Relaxed structures: P6/mmm TaB2(0001) on P42/mnm Ti2N(210)

4 cells of TaB2(0001) on 1 of Ti2N(210), with [11-20] along [001]; the film is strained by +3.3% and −1.9% in the plane and −0.5% along its normal. The learned potential PET-MAD placed the film on the substrate, for up to three pairs of terminations. DFT then relaxed up to 6 Å on each side of the interface, with the rest of the substrate held and the rest of the film rigid, and the same atoms of each slab alone.

The interface (32 B, 12 N, 16 Ta and 24 Ti atoms), relaxed in r2SCAN+rVV10:
84
Lattice="3.0236 0 0 0 11.031 0 0 0 38.4" pbc="T T F"
N 1.512 3.309 6.671
Ti 1.512 1.462 7.157
Ti 0.002 7.246 7.2
N 3.023 0.145 7.265
Ti 3.023 4.208 7.395
Ti 1.512 9.789 7.747
N 1.513 7.786 8.386
Ti 1.512 5.871 9.247
Ti 0 0.576 9.368
N 0 4.44 9.487
Ti 0 8.296 9.742
Ti 1.511 3.054 9.885
N 1.512 1.106 10.671
Ti 1.512 10.184 11.354
Ti 3.023 5.006 11.505
N 0 8.825 11.73
Ti 0 1.552 11.973
Ti 1.512 7.479 12.179
N 1.512 5.516 12.834
Ti 1.512 3.552 13.488
Ti 0 9.335 13.749
N 0 2.177 13.917
Ti 0 6.006 14.198
Ti 1.512 0.804 14.293
N 1.512 9.847 15.03
Ti 0 2.783 15.895
Ti 1.512 7.932 15.976
N 0 6.555 16.331
Ti 0 10.423 16.267
Ti 1.512 5.214 16.472
N 1.512 3.208 17.136
Ti 1.512 1.314 17.967
N 0 0.057 18.074
Ti 3.023 6.807 18.647
Ti 1.511 9.687 18.837
Ti 1.511 4.055 18.911
B 1.511 7.732 20.236
B 1.511 2.156 20.258
B 3.023 3.064 20.301
B 3.023 4.995 20.317
B 1.511 5.912 20.266
B 3.023 8.64 20.29
B 1.511 0.361 20.366
B 3.023 10.462 20.457
Ta 3.023 1.276 22.027
Ta 1.511 4.024 21.992
Ta 3.023 6.805 21.978
Ta 1.511 9.518 22.046
B 1.511 0.337 23.623
B 1.511 2.21 23.621
B 3.023 3.11 23.619
B 3.023 4.954 23.605
B 1.511 5.855 23.604
B 1.511 7.698 23.62
B 3.023 8.6 23.629
B 3.023 10.467 23.637
Ta 3.023 1.266 25.262
Ta 1.511 4.024 25.262
Ta 3.023 6.782 25.262
Ta 1.511 9.54 25.262
B 1.512 0.342 26.91
B 1.511 2.19 26.909
B 0 3.1 26.91
B 3.022 4.948 26.909
B 1.512 5.858 26.91
B 1.511 7.706 26.909
B 0 8.616 26.91
B 3.022 10.463 26.909
Ta 3.023 1.264 28.551
Ta 1.511 4.022 28.551
Ta 3.023 6.78 28.551
Ta 1.511 9.538 28.551
B 1.509 0.342 30.219
B 1.509 2.189 30.219
B 3.021 3.099 30.219
B 3.021 4.947 30.219
B 1.509 5.857 30.219
B 1.509 7.704 30.219
B 3.021 8.615 30.219
B 3.021 10.462 30.219
Ta 3.021 1.265 31.769
Ta 1.51 4.023 31.769
Ta 3.021 6.78 31.769
Ta 1.51 9.538 31.769

The slab of P42/mnm Ti2N(210) alone (12 N and 24 Ti atoms), relaxed in r2SCAN+rVV10:
36
Lattice="3.0236 0 0 0 11.031 0 0 0 25.6" pbc="T T F"
N 1.512 3.309 6.895
Ti 1.512 1.462 7.381
Ti 0.002 7.246 7.423
N 3.023 0.145 7.488
Ti 3.023 4.208 7.618
Ti 1.512 9.789 7.971
N 1.513 7.786 8.609
Ti 1.512 5.871 9.471
Ti 0 0.576 9.592
N 0 4.44 9.71
Ti 0 8.296 9.966
Ti 1.511 3.054 10.109
N 1.512 1.106 10.894
Ti 1.512 10.184 11.578
Ti 3.023 5.006 11.729
N 0 8.825 11.954
Ti 0 1.552 12.197
Ti 1.512 7.479 12.403
N 1.512 5.516 13.057
Ti 1.512 3.552 13.711
Ti 0 9.414 13.952
N 0 2.2 14.16
Ti 0 6.014 14.384
Ti 1.512 0.825 14.541
N 1.512 9.907 15.253
Ti 1.512 7.965 16.053
Ti 0 2.723 16.166
N 0 6.586 16.366
Ti 0 10.452 16.568
Ti 1.512 5.179 16.715
N 1.512 3.21 17.511
Ti 1.512 1.203 18.247
Ti 0 6.948 18.346
Ti 0 3.767 18.687
N 0 10.838 18.679
Ti 1.512 9.486 18.76

The strained slab of P6/mmm TaB2(0001) alone (32 B and 16 Ta atoms), relaxed in r2SCAN+rVV10:
48
Lattice="3.0236 0 0 0 11.031 0 0 0 25.6" pbc="T T F"
B 1.511 0.323 7.086
B 1.511 2.178 7.086
B 3.023 3.081 7.086
B 3.023 4.936 7.086
B 1.511 5.839 7.086
B 1.511 7.693 7.086
B 3.023 8.597 7.086
B 3.023 10.451 7.086
Ta 3.023 1.251 8.732
Ta 1.511 4.008 8.732
Ta 3.023 6.766 8.732
Ta 1.511 9.524 8.732
B 1.511 0.323 10.337
B 1.511 2.179 10.337
B 3.023 3.081 10.337
B 3.023 4.936 10.337
B 1.511 5.839 10.337
B 1.511 7.694 10.337
B 3.023 8.596 10.337
B 3.023 10.452 10.337
Ta 3.023 1.251 11.985
Ta 1.511 4.009 11.985
Ta 3.023 6.766 11.985
Ta 1.511 9.524 11.985
B 1.511 0.327 13.632
B 1.51 2.175 13.632
B 3.023 3.085 13.632
B 3.022 4.932 13.632
B 1.511 5.842 13.632
B 1.51 7.69 13.632
B 3.023 8.6 13.632
B 3.022 10.448 13.632
Ta 3.023 1.249 15.274
Ta 1.511 4.007 15.274
Ta 3.023 6.765 15.274
Ta 1.511 9.522 15.274
B 1.509 0.326 16.942
B 1.509 2.173 16.941
B 3.021 3.084 16.942
B 3.021 4.931 16.941
B 1.509 5.842 16.942
B 1.509 7.689 16.941
B 3.021 8.599 16.942
B 3.021 10.447 16.941
Ta 3.021 1.249 18.492
Ta 1.509 4.007 18.492
Ta 3.021 6.765 18.492
Ta 1.509 9.523 18.492

The interface (32 B, 12 N, 16 Ta and 24 Ti atoms), relaxed in r2SCAN+rVV10:
84
Lattice="3.0236 0 0 0 11.031 0 0 0 40.32" pbc="T T F"
N 1.512 3.309 7.454
Ti 1.512 1.462 7.94
N 3.023 0.145 8.048
Ti 0.002 7.246 7.983
Ti 3.023 4.208 8.178
Ti 1.512 9.789 8.53
N 1.513 7.786 9.169
Ti 1.512 5.871 10.03
Ti 0 0.576 10.151
N 0 4.44 10.27
Ti 0 8.296 10.525
Ti 1.511 3.054 10.668
N 1.512 1.106 11.454
Ti 1.512 10.184 12.137
Ti 3.023 5.006 12.288
N 0 8.825 12.513
Ti 0 1.552 12.757
Ti 1.512 7.479 12.962
N 1.512 5.516 13.617
Ti 1.512 3.552 14.271
Ti 3.019 9.402 14.525
N 3.021 2.192 14.712
Ti 0.004 6.01 14.937
Ti 1.507 0.806 15.071
N 1.498 9.891 15.837
Ti 1.52 7.921 16.638
Ti 0.004 2.633 16.743
N 0.019 6.549 16.946
Ti 2.994 10.491 17.13
Ti 1.539 5.15 17.214
N 1.523 3.195 18.011
Ti 1.468 1.227 18.991
Ti 0.038 6.831 19.047
Ti 1.451 9.389 19.249
N 2.957 10.795 19.223
Ti 0.03 3.797 19.257
Ta 2.764 10.848 21.396
Ta 1.151 2.555 21.54
Ta 1.135 8.037 21.539
Ta 2.587 5.314 21.566
B 1.178 0.694 23.052
B 2.672 1.597 23.062
B 2.65 3.473 23.102
B 1.123 4.366 23.104
B 1.121 6.243 23.102
B 2.643 7.138 23.099
B 2.666 9.021 23.061
B 1.172 9.913 23.052
Ta 1.145 2.534 24.746
Ta 2.647 5.308 24.748
Ta 1.142 8.071 24.747
Ta 2.671 10.821 24.748
B 1.146 0.713 26.375
B 2.659 1.623 26.375
B 2.658 3.471 26.375
B 1.147 4.381 26.375
B 1.146 6.229 26.375
B 2.659 7.139 26.375
B 2.658 8.987 26.375
B 1.147 9.897 26.375
Ta 1.147 2.547 28.023
Ta 2.659 5.305 28.023
Ta 1.147 8.063 28.023
Ta 2.659 10.821 28.023
B 1.147 0.714 29.653
B 2.658 1.622 29.653
B 2.659 3.472 29.653
B 1.146 4.38 29.653
B 1.147 6.23 29.653
B 2.658 7.137 29.653
B 2.659 8.988 29.653
B 1.146 9.895 29.653
Ta 1.146 2.544 31.28
Ta 2.658 5.302 31.28
Ta 1.146 8.059 31.28
Ta 2.658 10.817 31.28
B 1.147 0.715 32.899
B 2.66 1.616 32.897
B 2.659 3.473 32.899
B 1.148 4.374 32.897
B 1.147 6.231 32.899
B 2.66 7.132 32.897
B 2.659 8.989 32.899
B 1.148 9.889 32.897

The strained slab of P6/mmm TaB2(0001) alone (32 B and 16 Ta atoms), relaxed in r2SCAN+rVV10:
48
Lattice="3.0236 0 0 0 11.031 0 0 0 25.6" pbc="T T F"
Ta 1.147 2.515 7.165
Ta 2.659 5.273 7.165
Ta 1.147 8.031 7.165
Ta 2.659 10.788 7.165
B 1.147 0.684 8.661
B 2.659 1.588 8.661
B 2.659 3.442 8.661
B 1.147 4.346 8.661
B 1.147 6.2 8.661
B 2.659 7.103 8.661
B 2.659 8.958 8.661
B 1.147 9.861 8.661
Ta 1.147 2.515 10.326
Ta 2.659 5.273 10.326
Ta 1.147 8.03 10.326
Ta 2.659 10.788 10.326
B 1.147 0.681 11.968
B 2.659 1.591 11.968
B 2.658 3.439 11.968
B 1.148 4.349 11.968
B 1.147 6.197 11.968
B 2.659 7.107 11.968
B 2.658 8.954 11.968
B 1.148 9.864 11.968
Ta 1.147 2.515 13.616
Ta 2.659 5.273 13.616
Ta 1.147 8.031 13.616
Ta 2.659 10.788 13.616
B 1.147 0.682 15.246
B 2.658 1.59 15.246
B 2.659 3.44 15.246
B 1.147 4.347 15.246
B 1.147 6.197 15.246
B 2.658 7.105 15.246
B 2.659 8.955 15.246
B 1.147 9.863 15.246
Ta 1.147 2.512 16.874
Ta 2.659 5.269 16.874
Ta 1.147 8.027 16.874
Ta 2.659 10.785 16.874
B 1.148 0.683 18.492
B 2.661 1.584 18.49
B 2.66 3.441 18.492
B 1.149 4.342 18.49
B 1.148 6.199 18.492
B 2.661 7.099 18.49
B 2.66 8.956 18.492
B 1.149 9.857 18.49

The interface (32 B, 12 N, 16 Ta and 24 Ti atoms), relaxed in r2SCAN+rVV10:
84
Lattice="3.0236 0 0 0 11.031 0 0 0 38.4" pbc="T T F"
Ti 0.002 2.795 6.76
N 3.02 6.832 6.835
Ti 1.512 8.176 6.77
Ti 3.023 10.81 7.069
Ti 1.51 5.409 7.298
N 1.513 3.372 7.935
Ti 1.513 1.441 8.799
Ti 3.022 7.179 8.945
N 0 0.028 9.104
Ti 3.023 3.896 9.292
Ti 1.512 9.665 9.401
N 1.512 7.725 10.24
Ti 1.511 5.768 10.921
Ti 3.023 0.595 11.085
N 3.023 4.404 11.302
Ti 0 8.17 11.541
Ti 1.512 3.066 11.747
N 1.512 1.103 12.401
Ti 1.512 10.171 13.056
Ti 0 5.067 13.261
N 3.023 8.832 13.483
Ti 3.023 1.628 13.717
Ti 1.511 7.45 13.829
N 1.511 5.516 14.599
Ti 1.509 3.533 15.454
Ti 3.023 9.27 15.503
N 3.021 2.131 15.753
Ti 1.51 0.679 15.934
Ti 3.022 6.147 15.856
N 1.511 9.816 16.8
Ti 1.509 7.915 17.769
Ti 3.017 2.199 17.875
Ti 1.51 5.182 18.01
N 3.021 6.504 17.977
Ti 0 10.386 18.06
N 1.504 3.313 18.176
Ta 3.012 6.411 20.207
Ta 1.497 3.547 20.313
Ta 3.005 0.827 20.43
Ta 1.496 9.145 20.377
B 1.497 5.444 21.844
B 1.495 1.797 21.926
B 3.007 2.693 21.916
B 3.008 4.551 21.854
B 1.497 7.259 21.864
B 3.008 8.167 21.883
B 1.495 10.93 21.95
B 3.007 10.037 21.95
Ta 3.007 0.853 23.575
Ta 1.496 3.618 23.565
Ta 3.008 6.354 23.561
Ta 1.496 9.094 23.566
B 1.495 1.767 25.196
B 3.008 2.677 25.197
B 3.007 4.525 25.196
B 1.496 5.435 25.197
B 1.495 7.282 25.196
B 3.008 8.192 25.197
B 3.007 10.04 25.196
B 1.496 10.95 25.197
Ta 3.008 0.843 26.844
Ta 1.496 3.601 26.844
Ta 3.008 6.359 26.844
Ta 1.496 9.116 26.844
B 1.496 1.768 28.475
B 3.007 2.675 28.475
B 3.008 4.525 28.475
B 1.495 5.433 28.475
B 1.496 7.283 28.475
B 3.007 8.191 28.475
B 3.008 10.041 28.475
B 1.495 10.948 28.475
Ta 3.007 0.839 30.102
Ta 1.495 3.597 30.102
Ta 3.007 6.355 30.102
Ta 1.495 9.113 30.102
B 1.496 1.769 31.721
B 3.009 2.67 31.719
B 3.008 4.527 31.721
B 1.497 5.427 31.719
B 1.496 7.284 31.721
B 3.009 8.185 31.719
B 3.008 10.042 31.721
B 1.497 10.943 31.719

The slab of P42/mnm Ti2N(210) alone (12 N and 24 Ti atoms), relaxed in r2SCAN+rVV10:
36
Lattice="3.0236 0 0 0 11.031 0 0 0 25.6" pbc="T T F"
Ti 0.002 2.795 6.899
Ti 1.512 8.176 6.909
N 3.02 6.832 6.974
Ti 3.023 10.81 7.209
Ti 1.51 5.409 7.438
N 1.513 3.372 8.075
Ti 1.513 1.441 8.939
Ti 3.022 7.179 9.084
N 0 0.028 9.244
Ti 3.023 3.896 9.431
Ti 1.512 9.665 9.54
N 1.512 7.725 10.38
Ti 1.511 5.768 11.06
Ti 3.023 0.595 11.225
N 3.023 4.404 11.441
Ti 0 8.17 11.681
Ti 1.512 3.066 11.886
N 1.512 1.103 12.541
Ti 1.512 10.171 13.195
Ti 0 5.067 13.401
N 0 8.829 13.634
Ti 0 1.616 13.874
Ti 1.512 7.459 14.026
N 1.512 5.51 14.729
Ti 1.512 3.559 15.509
Ti 0 9.347 15.629
N 0 2.174 15.902
Ti 0 6.072 16.032
Ti 1.512 0.74 16.131
N 1.512 9.843 16.97
Ti 1.512 7.865 17.693
Ti 0 2.383 17.961
Ti 0 10.41 18.149
N 3.023 6.479 18.168
Ti 1.512 5.157 18.271
N 1.512 3.29 18.637
